Relaxed structures from a DFT study of interstitial N in SiC (F-43m)

They can include metastable forms and reference structures, such as a clean host or a free molecule. Learned potentials proposed many of the starting structures, and made any amorphous part.

A periodic cell (C128NSi128, charge +1), relaxed in DD-r2SCAN (15.3% exact exchange):
257
Lattice="-8.6886 8.6886 8.6886 8.6886 -8.6886 8.6886 8.6886 8.6886 -8.6886" pbc="T T T"
C 7.61 7.609 -7.604
Si 8.702 6.529 -6.52
Si 6.517 8.69 -6.515
C 5.426 11.945 -5.428
Si 6.526 6.513 -4.353
Si 8.697 4.346 -4.347
Si 13.032 4.339 -4.339
Si 6.511 10.857 -4.343
C 7.609 3.267 -3.262
C 5.437 5.431 -3.266
C 9.78 5.43 -3.26
C 7.609 7.595 -3.261
C 5.438 9.747 -3.268
Si 4.348 2.192 -2.178
Si 8.698 2.185 -2.173
Si 6.522 4.35 -2.175
Si 10.865 4.345 -2.172
Si 4.346 6.511 -2.176
Si 8.694 6.513 -2.172
Si 6.522 8.67 -2.174
Si 4.349 10.806 -2.188
C 3.258 1.109 -1.086
C 7.614 1.11 -1.084
C 5.433 3.268 -1.087
C 9.781 3.263 -1.085
C 14.111 3.263 -1.086
C 3.258 5.431 -1.086
C 7.608 5.43 -1.086
C 5.433 7.593 -1.086
C 3.258 9.751 -1.086
C 7.613 9.751 -1.088
C 5.456 11.877 -1.088
C 3.258 13.507 -1.086
Si 4.353 0.054 0.016
Si 2.168 2.192 0.007
Si 6.522 2.191 0.002
Si 10.86 2.168 -0.002
Si 4.345 4.35 0.003
Si 8.694 4.347 0
Si 13.028 4.345 0
Si 2.169 6.511 0.004
Si 6.521 6.511 0.003
Si 4.348 8.668 0.007
Si 8.698 8.676 0.002
Si 2.166 10.806 0.016
Si 6.544 10.812 0.011
Si 0.018 13.034 -0.017
Si 4.418 12.805 0.143
C 1.146 14.136 1.047
C 1.08 1.111 1.099
C 5.438 1.114 1.097
C 9.77 1.079 1.081
C 14.121 1.085 1.084
C 3.257 3.269 1.093
C 7.608 3.266 1.088
C 11.946 3.254 1.086
C 1.079 5.431 1.094
C 5.434 5.43 1.092
C 9.78 5.431 1.088
C 3.258 7.592 1.093
C 7.609 7.595 1.09
C 1.078 9.747 1.097
C 5.436 9.75 1.099
C -1.066 11.952 1.078
C 3.268 -0.991 1.158
C 3.245 11.842 1.168
Si 4.331 -2.163 2.182
Si 6.511 0.004 2.171
Si 10.857 -0.023 2.151
Si 2.167 0.062 2.222
Si -0.009 2.189 2.182
Si 4.345 2.193 2.185
Si 8.684 2.166 2.165
Si 13.031 2.164 2.167
Si 6.522 4.347 2.177
Si 10.86 4.339 2.168
Si 2.167 4.35 2.182
Si -0.01 6.513 2.181
Si 4.347 6.51 2.182
Si 8.696 6.515 2.174
Si 2.169 8.667 2.186
Si 6.525 8.671 2.183
Si 4.35 10.794 2.228
Si 0.004 10.857 2.171
Si -2.16 13.037 2.161
Si 2.187 13.023 2.183
C 9.767 -1.097 3.246
C 14.125 -1.096 3.249
C 11.95 1.046 3.226
C -1.067 14.12 3.244
C 3.258 -3.259 3.261
C 1.09 -1.074 3.263
C 5.426 -1.083 3.257
C -1.089 1.089 3.261
C 3.261 1.123 3.288
C 7.6 1.083 3.256
C 9.776 3.245 3.251
C 1.077 3.27 3.271
C 5.435 3.268 3.267
C -1.106 5.432 3.273
C 3.257 5.43 3.268
C 7.614 5.43 3.265
C 1.079 7.592 3.268
C 5.437 7.592 3.271
C 3.254 9.735 3.291
C -1.085 9.778 3.256
C 7.604 9.771 3.261
C 1.089 11.945 3.256
C 5.428 11.934 3.266
Si 8.682 -4.341 4.34
Si 2.173 -2.167 4.348
Si 6.508 -2.174 4.343
Si 10.857 -2.178 4.335
Si -0.003 0.005 4.35
Si 4.342 0.008 4.35
Si 8.679 -0.017 4.334
Si 13.034 -0.022 4.331
Si 10.853 2.106 4.288
Si 6.515 2.17 4.343
Si 8.691 4.334 4.337
Si 13.017 4.334 4.334
Si -2.187 6.529 4.348
Si -0.001 8.69 4.344
Si -2.164 10.878 4.334
Si 2.168 2.194 4.364
Si -0.013 4.349 4.356
Si 4.347 4.349 4.354
Si 2.168 6.511 4.355
Si 6.527 6.512 4.355
Si 4.347 8.665 4.366
Si 2.173 10.852 4.35
Si 6.52 10.855 4.352
C 11.959 3.153 5.349
C 7.596 -5.423 5.429
C 11.947 -5.42 5.424
C 5.424 -3.258 5.429
C 9.77 -3.258 5.425
C 3.257 -1.081 5.43
C 7.595 -1.094 5.427
C 11.946 -1.097 5.423
C 1.081 1.093 5.435
C 5.432 1.087 5.433
C 9.768 1.061 5.418
C -1.107 3.263 5.439
C 3.259 3.269 5.443
C 7.609 3.251 5.431
C 1.076 5.43 5.439
C 5.439 5.43 5.438
C 9.81 5.414 5.445
C -1.095 7.609 5.433
C 3.257 7.59 5.444
C 7.621 7.599 5.438
C -3.253 9.799 5.418
C 1.083 9.773 5.433
C 5.434 9.767 5.436
C 3.258 11.942 5.431
C -3.319 5.447 5.47
Si 10.786 4.116 6.374
Si -4.298 6.745 6.415
Si 8.682 -6.498 6.515
Si 6.51 -4.341 6.517
Si 10.859 -4.339 6.514
Si 4.339 -2.172 6.517
Si 8.683 -2.178 6.514
Si 2.171 0.004 6.518
Si 6.506 -0.012 6.515
Si 10.856 -0.02 6.51
Si 8.66 2.124 6.505
Si -0.008 2.173 6.52
Si 4.346 2.176 6.519
Si -2.191 4.345 6.533
Si 2.168 4.348 6.523
Si 6.524 4.342 6.518
Si -0.009 6.518 6.518
Si 4.347 6.512 6.524
Si 8.707 6.516 6.531
Si -2.145 8.737 6.508
Si 2.169 8.685 6.52
Si 6.523 8.688 6.521
Si 4.344 10.857 6.519
C 7.59 -7.578 7.601
C 9.771 -5.42 7.604
C 3.258 -3.258 7.603
C 7.596 -3.258 7.603
C 1.092 -1.09 7.602
C 5.423 -1.09 7.603
C 9.771 -1.096 7.603
C 3.258 1.09 7.603
C 7.591 1.063 7.605
C 9.748 3.188 7.605
C 1.077 3.259 7.603
C 5.438 3.259 7.602
C -1.103 5.43 7.603
C 3.258 5.429 7.603
C 7.618 5.43 7.602
N -5.431 6.133 7.603
C 1.077 7.601 7.602
C 5.438 7.601 7.603
C -3.23 7.673 7.601
C 3.258 9.771 7.603
Si 8.661 -8.64 8.698
Si 6.506 -6.504 8.69
Si 8.682 -4.339 8.692
Si 2.176 -2.172 8.689
Si 6.509 -2.175 8.689
Si 4.344 0.004 8.687
Si 8.682 -0.019 8.691
Si 2.17 2.176 8.686
Si 6.523 2.173 8.685
Si -0.008 4.342 8.688
Si 4.347 4.348 8.682
Si -2.191 6.516 8.675
Si 2.168 6.512 8.682
Si 6.524 6.518 8.687
Si -0.007 8.688 8.685
Si 4.346 8.685 8.686
Si -6.564 6.745 8.791
C 7.595 -5.422 9.779
C 5.424 -3.258 9.777
C 3.258 -1.081 9.775
C 7.595 -1.094 9.778
C 1.084 1.087 9.772
C 5.434 1.093 9.771
C -1.093 3.251 9.774
C 3.257 3.269 9.762
C -3.295 5.414 9.76
C 1.077 5.43 9.767
C 5.439 5.43 9.767
C -1.106 7.599 9.767
C 3.259 7.59 9.761
Si 4.348 2.194 10.842
Si 6.507 -4.342 10.863
Si 4.343 -2.168 10.857
Si 2.173 0.008 10.856
Si 6.519 0.005 10.856
Si 0 2.17 10.862
Si -2.175 4.334 10.869
Si 2.169 4.349 10.851
Si -0.012 6.512 10.851
Si 4.347 6.511 10.851
C 3.257 -3.259 11.945
C 1.089 -1.083 11.949
C 5.426 -1.074 11.942
C 3.255 1.123 11.918
C 1.08 3.268 11.938
C 5.438 3.27 11.934
C -1.098 5.43 11.94
C 3.258 5.43 11.938
Si 2.185 -2.163 13.023
Si 0.004 0.004 13.034
Si 4.349 0.062 12.983
Si 2.17 2.193 13.021
Si 4.348 4.35 13.024
C 3.248 -0.991 14.048
C 1.077 1.114 14.109
Si 2.163 0.054 15.19
C 1.057 -1.015 16.293

A periodic cell (C128NSi128, net moment 1 μB), relaxed in DD-r2SCAN (15.3% exact exchange):
257
Lattice="-8.6886 8.6886 8.6886 8.6886 -8.6886 8.6886 8.6886 8.6886 -8.6886" pbc="T T T"
Si 6.514 8.691 -6.515
C 5.421 11.948 -5.416
Si 6.527 6.513 -4.356
Si 6.51 10.857 -4.339
C 7.613 3.27 -3.266
C 5.437 5.431 -3.266
C 9.782 5.431 -3.265
C 7.61 7.592 -3.263
C 5.438 9.744 -3.267
Si 4.348 2.189 -2.177
Si 8.704 2.192 -2.175
Si 13.03 2.173 -2.173
Si 6.524 4.35 -2.176
Si 10.866 4.347 -2.175
Si 4.346 6.511 -2.175
Si 8.697 6.512 -2.175
Si 6.525 8.669 -2.174
Si 4.353 10.813 -2.182
C 3.257 1.109 -1.085
C 7.627 1.123 -1.085
C 11.945 1.086 -1.086
C 5.434 3.27 -1.087
C 9.785 3.268 -1.085
C 14.105 3.268 -1.086
C 3.257 5.431 -1.085
C 7.61 5.43 -1.086
C 5.435 7.591 -1.085
C 3.257 9.75 -1.085
C 7.628 9.737 -1.086
C 5.492 11.844 -1.085
C 3.257 13.496 -1.086
Si 4.356 0.048 0.014
Si 8.684 0.005 -0.003
Si 13.033 0 -0.001
Si 2.166 2.189 0.006
Si 6.525 2.192 0.003
Si 10.861 2.172 0.002
Si 4.345 4.349 0.003
Si 8.697 4.349 0.003
Si 13.025 4.347 0.004
Si 2.167 6.511 0.004
Si 6.523 6.511 0.004
Si 4.348 8.671 0.006
Si 8.704 8.669 0.003
Si 2.16 10.813 0.011
Si 6.555 10.801 0.006
Si 4.421 12.815 0.079
C 1.14 14.14 1.031
C 16.291 -1.075 1.084
C 3.256 -0.988 1.148
C 1.073 1.116 1.098
C 5.439 1.118 1.097
C 9.772 1.083 1.085
C 14.116 1.089 1.088
C 3.256 3.27 1.092
C 7.609 3.268 1.091
C 11.945 3.257 1.092
C 1.076 5.431 1.095
C 5.435 5.43 1.092
C 9.781 5.43 1.093
C 3.257 7.591 1.092
C 7.613 7.591 1.093
C 1.075 9.744 1.096
C 5.441 9.744 1.098
C -1.074 11.948 1.079
C 3.257 11.844 1.15
Si 6.511 0.005 2.169
Si 10.857 -0.02 2.155
Si 2.166 0.058 2.212
Si -0.012 2.19 2.183
Si 4.345 2.192 2.183
Si 8.686 2.169 2.171
Si 13.028 2.167 2.177
Si 2.166 4.35 2.181
Si 6.523 4.348 2.181
Si 10.861 4.341 2.18
Si -0.014 6.513 2.185
Si 4.346 6.511 2.181
Si 8.698 6.514 2.183
Si -2.173 8.691 2.172
Si 2.168 8.669 2.183
Si 6.525 8.67 2.183
Si 4.349 10.801 2.213
Si 0.003 10.857 2.168
Si 2.193 13.026 2.155
Si 0.017 15.215 2.154
C 5.422 -1.086 3.248
C 9.767 -1.098 3.247
C 14.123 -1.096 3.25
C 11.946 1.048 3.232
C 1.092 11.948 3.245
C -1.068 14.122 3.239
C 1.088 -1.075 3.257
C -1.09 1.09 3.261
C 3.258 1.123 3.284
C 7.599 1.083 3.257
C 9.774 3.247 3.259
C 1.077 3.27 3.271
C 5.433 3.268 3.267
C -1.108 5.433 3.279
C 3.256 5.43 3.268
C 7.613 5.429 3.271
C 11.944 5.43 3.269
C 1.079 7.592 3.268
C 5.435 7.591 3.27
C 3.256 9.737 3.285
C -1.085 9.778 3.256
C 7.603 9.771 3.261
C 5.428 11.935 3.259
Si 2.173 -2.169 4.337
Si 6.504 -2.175 4.335
Si 10.856 -2.178 4.337
Si -0.002 0.002 4.346
Si 4.34 0.005 4.342
Si 8.677 -0.018 4.335
Si 13.034 -0.02 4.334
Si 10.853 2.112 4.305
Si 6.513 2.169 4.343
Si -0.001 8.691 4.344
Si -2.164 10.879 4.335
Si 2.174 10.856 4.341
Si 6.516 10.858 4.347
Si 0.012 13.036 4.333
Si 4.341 13.029 4.338
Si 2.168 2.192 4.361
Si -0.013 4.348 4.358
Si 4.346 4.349 4.355
Si 8.694 4.337 4.352
Si 13.009 4.337 4.363
Si -2.192 6.526 4.363
Si 2.167 6.512 4.355
Si 6.525 6.514 4.356
Si 4.345 8.669 4.362
C 7.593 -5.42 5.427
C 11.946 -5.419 5.425
C 5.421 -3.258 5.424
C 9.767 -3.259 5.425
C 3.256 -1.084 5.425
C 7.59 -1.098 5.424
C 11.945 -1.097 5.425
C 1.083 1.089 5.432
C 5.427 1.083 5.43
C 9.761 1.055 5.419
C 7.601 3.247 5.432
C 11.945 3.156 5.367
C -1.101 3.26 5.439
C 3.257 3.268 5.443
C 1.077 5.431 5.44
C 5.436 5.43 5.439
C -1.089 7.614 5.434
C 3.256 7.592 5.444
C 7.612 7.603 5.438
C -3.248 9.805 5.419
C 1.086 9.778 5.43
C 5.43 9.772 5.433
C 3.257 11.945 5.426
C 9.802 5.414 5.46
C -3.315 5.452 5.487
Si 10.781 4.127 6.439
Si 8.677 -6.496 6.515
Si 6.505 -4.339 6.514
Si 10.857 -4.339 6.514
Si 4.336 -2.175 6.514
Si 8.679 -2.178 6.513
Si 2.172 0 6.516
Si 6.498 -0.02 6.514
Si 10.854 -0.018 6.512
Si 8.647 2.112 6.511
Si -0.005 2.167 6.52
Si 4.344 2.173 6.518
Si -2.191 4.337 6.539
Si 2.167 4.347 6.524
Si 6.522 4.341 6.519
Si -0.009 6.519 6.52
Si 4.346 6.513 6.524
Si 8.702 6.524 6.535
Si -4.302 6.74 6.474
Si -2.135 8.747 6.512
Si 2.169 8.688 6.518
Si 6.518 8.694 6.52
C 7.575 -7.565 7.602
C 9.768 -5.419 7.604
C 3.257 -3.258 7.603
C 7.592 -3.258 7.603
C 1.097 -1.096 7.602
C 5.416 -1.096 7.604
C 9.768 -1.097 7.603
C 7.574 1.048 7.604
C 3.257 1.086 7.603
C 9.71 3.156 7.603
C 1.079 3.257 7.604
C 5.434 3.257 7.602
C -1.098 5.43 7.604
C 3.257 5.43 7.603
C 7.611 5.43 7.602
N -5.432 6.189 7.603
C 1.079 7.604 7.602
C 5.434 7.604 7.604
C -3.198 7.701 7.602
Si 8.648 -8.63 8.694
Si 6.498 -6.497 8.692
Si 8.678 -4.339 8.694
Si 2.177 -2.175 8.692
Si 6.505 -2.177 8.692
Si 4.341 0 8.691
Si 8.677 -0.02 8.692
Si 2.169 2.173 8.688
Si 6.519 2.167 8.686
Si -0.009 4.341 8.688
Si 4.346 4.347 8.682
Si 8.705 4.337 8.667
Si -2.189 6.524 8.671
Si 2.167 6.513 8.682
Si 6.523 6.519 8.686
Si -6.561 6.74 8.733
C -3.289 5.414 9.746
C 7.589 -5.418 9.783
C 5.42 -3.258 9.782
C 3.257 -1.084 9.781
C 7.592 -1.096 9.78
C 1.087 1.083 9.776
C 5.43 1.089 9.774
C -1.088 3.247 9.774
C 3.256 3.268 9.763
C 1.078 5.43 9.767
C 5.436 5.431 9.766
C -1.099 7.603 9.769
C 3.257 7.592 9.763
Si 4.346 2.192 10.845
Si 6.527 4.348 10.848
Si -4.364 6.524 10.846
Si -0.011 6.514 10.85
Si 6.502 -4.341 10.873
Si 4.34 -2.169 10.869
Si 2.174 0.005 10.864
Si 0 2.169 10.863
Si -2.181 4.337 10.854
Si 2.168 4.349 10.852
Si 4.346 6.512 10.851
C 5.426 -1.075 11.949
C 3.256 1.123 11.922
C 1.08 3.268 11.939
C 5.437 3.27 11.935
C -5.431 5.43 11.937
C -1.099 5.429 11.936
C 3.257 5.43 11.939
C 1.091 -1.086 11.959
Si 2.189 -2.164 13.049
Si 0.002 0.005 13.037
Si 4.348 0.058 12.995
Si 2.169 2.192 13.023
Si -0.01 4.348 13.025
Si 4.347 4.35 13.025
C 3.257 -0.988 14.058
C 1.074 1.118 14.109
Si 2.157 0.048 15.192
C 1.023 -0.988 16.292

A periodic cell (C128NSi128, charge +2, net moment 1 μB), relaxed in r2SCAN:
257
Lattice="-8.7133 8.7133 8.7133 8.7133 -8.7133 8.7133 8.7133 8.7133 -8.7133" pbc="T T T"
Si 8.707 6.55 -6.529
C 5.441 11.983 -5.436
Si 8.72 4.36 -4.359
Si 13.07 4.353 -4.352
Si 6.539 6.533 -4.361
Si 6.533 10.889 -4.355
C 7.631 3.275 -3.272
C 5.451 5.446 -3.273
C 9.807 5.446 -3.271
C 7.629 7.617 -3.27
C 5.453 9.779 -3.275
Si 4.361 2.199 -2.183
Si 8.726 2.194 -2.181
Si 13.068 2.178 -2.177
Si 6.54 4.362 -2.181
Si 10.895 4.359 -2.178
Si 4.358 6.529 -2.18
Si 8.719 6.532 -2.178
Si 6.542 8.694 -2.18
Si 4.366 10.834 -2.188
C 3.267 1.108 -1.089
C 7.641 1.114 -1.085
C 11.98 1.089 -1.089
C 5.449 3.276 -1.09
C 9.809 3.273 -1.088
C 14.151 3.273 -1.09
C 3.267 5.446 -1.089
C 7.629 5.446 -1.089
C 5.449 7.616 -1.089
C 3.267 9.783 -1.089
C 7.641 9.778 -1.093
C 5.49 11.909 -1.103
C 3.267 13.566 -1.089
Si 8.715 0.002 -0.002
Si 13.068 0.001 -0.001
Si 4.366 0.055 0.011
Si 2.172 2.199 0.006
Si 6.542 2.197 0.001
Si 10.892 2.178 -0.001
Si 4.357 4.362 0.002
Si 8.718 4.36 0
Si 13.065 4.359 0
Si 2.175 6.529 0.002
Si 6.54 6.529 0.003
Si 4.361 8.692 0.006
Si 8.726 8.698 0.004
Si 2.168 10.834 0.01
Si 6.578 10.837 0.015
Si 4.492 12.838 0.137
C 16.336 -1.081 1.088
C 3.276 -1.022 1.132
C 1.081 1.109 1.097
C 5.453 1.111 1.097
C 9.801 1.086 1.088
C 14.157 1.092 1.09
C 3.266 3.276 1.093
C 7.629 3.274 1.092
C 11.98 3.266 1.092
C 1.083 5.446 1.095
C 5.449 5.446 1.093
C 9.807 5.446 1.093
C 3.267 7.616 1.094
C 7.631 7.617 1.093
C 1.08 9.779 1.098
C 5.453 9.783 1.097
C 3.253 11.909 1.134
C -1.081 11.983 1.085
C 1.125 14.172 1.053
Si 4.347 -2.178 2.187
Si 6.532 0.003 2.177
Si 10.888 -0.015 2.165
Si 15.242 0.005 2.182
Si 2.166 0.054 2.221
Si -0.01 2.195 2.188
Si 4.357 2.197 2.186
Si 8.708 2.173 2.172
Si 13.067 2.176 2.176
Si 2.175 4.362 2.185
Si 6.536 4.358 2.18
Si 10.89 4.353 2.174
Si -0.005 6.533 2.183
Si 4.358 6.529 2.184
Si 8.719 6.532 2.181
Si 2.176 8.694 2.187
Si 6.544 8.697 2.189
Si 4.37 10.837 2.223
Si 0.001 10.889 2.177
Si 2.188 13.069 2.188
C 1.09 -1.081 3.269
C 5.441 -1.091 3.259
C 9.798 -1.096 3.26
C 14.162 -1.096 3.262
C -1.092 1.092 3.27
C 3.27 1.114 3.285
C 7.621 1.086 3.265
C 11.984 1.065 3.251
C 1.084 3.275 3.276
C 5.448 3.274 3.273
C 9.802 3.259 3.266
C -1.101 5.446 3.279
C 3.267 5.446 3.273
C 7.629 5.447 3.273
C 1.085 7.617 3.274
C 5.449 7.617 3.275
C -1.087 9.806 3.265
C 3.263 9.778 3.285
C 1.093 11.983 3.259
C 5.445 11.973 3.27
C -1.078 14.159 3.256
Si 8.703 -0.017 4.347
Si 13.071 -0.019 4.349
Si 10.876 2.124 4.313
Si 8.7 4.344 4.344
Si 13.059 4.355 4.348
Si -2.17 10.908 4.347
Si 8.711 -4.355 4.355
Si 13.072 -4.351 4.351
Si 2.178 -2.175 4.361
Si 6.528 -2.181 4.355
Si 10.889 -2.184 4.351
Si -0.005 0.005 4.363
Si 4.354 0.002 4.359
Si 2.175 2.194 4.37
Si 6.527 2.173 4.352
Si -0.003 4.36 4.364
Si 4.356 4.36 4.363
Si 2.177 6.532 4.363
Si 6.536 6.532 4.363
Si -2.174 6.55 4.352
Si 0.005 8.718 4.353
Si 4.359 8.698 4.371
Si 2.18 10.89 4.359
C 7.618 -5.439 5.444
C 11.981 -5.438 5.442
C 5.44 -3.267 5.443
C 9.798 -3.268 5.443
C 3.266 -1.088 5.444
C 7.616 -1.096 5.442
C 11.98 -1.097 5.442
C 1.088 1.092 5.447
C 5.444 1.086 5.445
C 9.794 1.07 5.438
C 11.994 3.196 5.401
C 7.621 3.259 5.446
C -1.089 7.632 5.448
C -3.261 9.822 5.438
C 1.089 9.806 5.445
C 5.446 9.8 5.448
C 3.267 11.979 5.444
C -1.099 3.27 5.45
C 3.268 3.273 5.454
C 1.085 5.446 5.451
C 5.448 5.446 5.451
C 9.82 5.432 5.465
C -3.305 5.458 5.483
C 3.266 7.618 5.453
C 7.632 7.623 5.45
Si 10.755 4.124 6.399
Si -4.236 6.774 6.414
Si 8.705 -6.517 6.534
Si 6.529 -4.353 6.535
Si 10.89 -4.351 6.534
Si 4.352 -2.18 6.535
Si 8.707 -2.184 6.533
Si 2.178 0.001 6.536
Si 6.52 -0.015 6.532
Si 10.886 -0.021 6.53
Si 8.669 2.124 6.521
Si 0.002 2.176 6.537
Si 4.355 2.178 6.536
Si -2.17 4.355 6.546
Si 2.178 4.359 6.54
Si 6.53 4.353 6.535
Si 0.003 6.539 6.535
Si 4.356 6.533 6.54
Si 8.704 6.535 6.544
Si 2.179 8.714 6.536
Si 6.532 8.716 6.538
Si -2.137 8.767 6.524
C 7.606 -7.6 7.621
C 9.798 -5.438 7.625
C 3.267 -3.267 7.624
C 7.618 -3.267 7.625
C 1.096 -1.095 7.623
C 5.438 -1.095 7.625
C 9.798 -1.097 7.624
C 3.267 1.089 7.624
C 7.606 1.065 7.629
C 9.757 3.196 7.638
C 1.086 3.266 7.625
C 5.447 3.266 7.624
C -1.093 5.445 7.625
C 3.267 5.446 7.624
C 7.626 5.445 7.624
N -5.447 6.124 7.624
C 1.086 7.626 7.624
C 5.448 7.626 7.625
C -3.226 7.691 7.633
Si 8.67 -8.66 8.725
Si 6.521 -6.52 8.716
Si 8.707 -4.351 8.716
Si 2.182 -2.18 8.714
Si 6.528 -2.182 8.714
Si 4.355 0.001 8.713
Si 8.705 -0.019 8.715
Si 2.179 2.178 8.713
Si 6.532 2.176 8.711
Si 0.004 4.353 8.714
Si 4.356 4.359 8.709
Si 8.703 4.355 8.703
Si -2.171 6.535 8.705
Si 2.178 6.533 8.709
Si 6.53 6.539 8.714
Si -6.657 6.774 8.835
C 7.616 -5.438 9.807
C 5.44 -3.268 9.806
C 3.267 -1.088 9.805
C 7.617 -1.096 9.806
C 1.09 1.086 9.803
C 5.446 1.092 9.802
C -1.088 3.259 9.803
C 3.266 3.273 9.795
C -3.287 5.432 9.784
C 1.085 5.446 9.798
C 5.449 5.446 9.798
C -1.098 7.623 9.799
C 3.268 7.618 9.796
Si 6.527 -4.353 10.895
Si 4.356 -2.175 10.888
Si 2.18 0.002 10.89
Si 6.538 0.005 10.886
Si 0.006 2.173 10.897
Si 4.359 2.194 10.879
Si -2.166 4.344 10.905
Si 2.178 4.36 10.886
Si 6.537 4.36 10.885
Si -0.003 6.532 10.886
Si 4.356 6.532 10.886
C 3.266 -3.268 11.984
C 1.093 -1.091 11.99
C 5.443 -1.081 11.98
C -1.087 1.086 11.984
C 3.263 1.114 11.964
C 1.086 3.274 11.976
C 5.45 3.275 11.973
C -5.446 5.445 11.978
C -1.095 5.447 11.976
C 3.267 5.446 11.976
Si 4.367 0.054 13.028
Si 2.186 -2.178 13.062
Si 0.001 0.003 13.072
Si -2.174 2.173 13.077
Si 2.177 2.197 13.063
C 3.258 -1.022 14.117
C 1.081 1.111 14.152
Si 2.167 0.055 15.238
C 1.046 -1.022 16.329
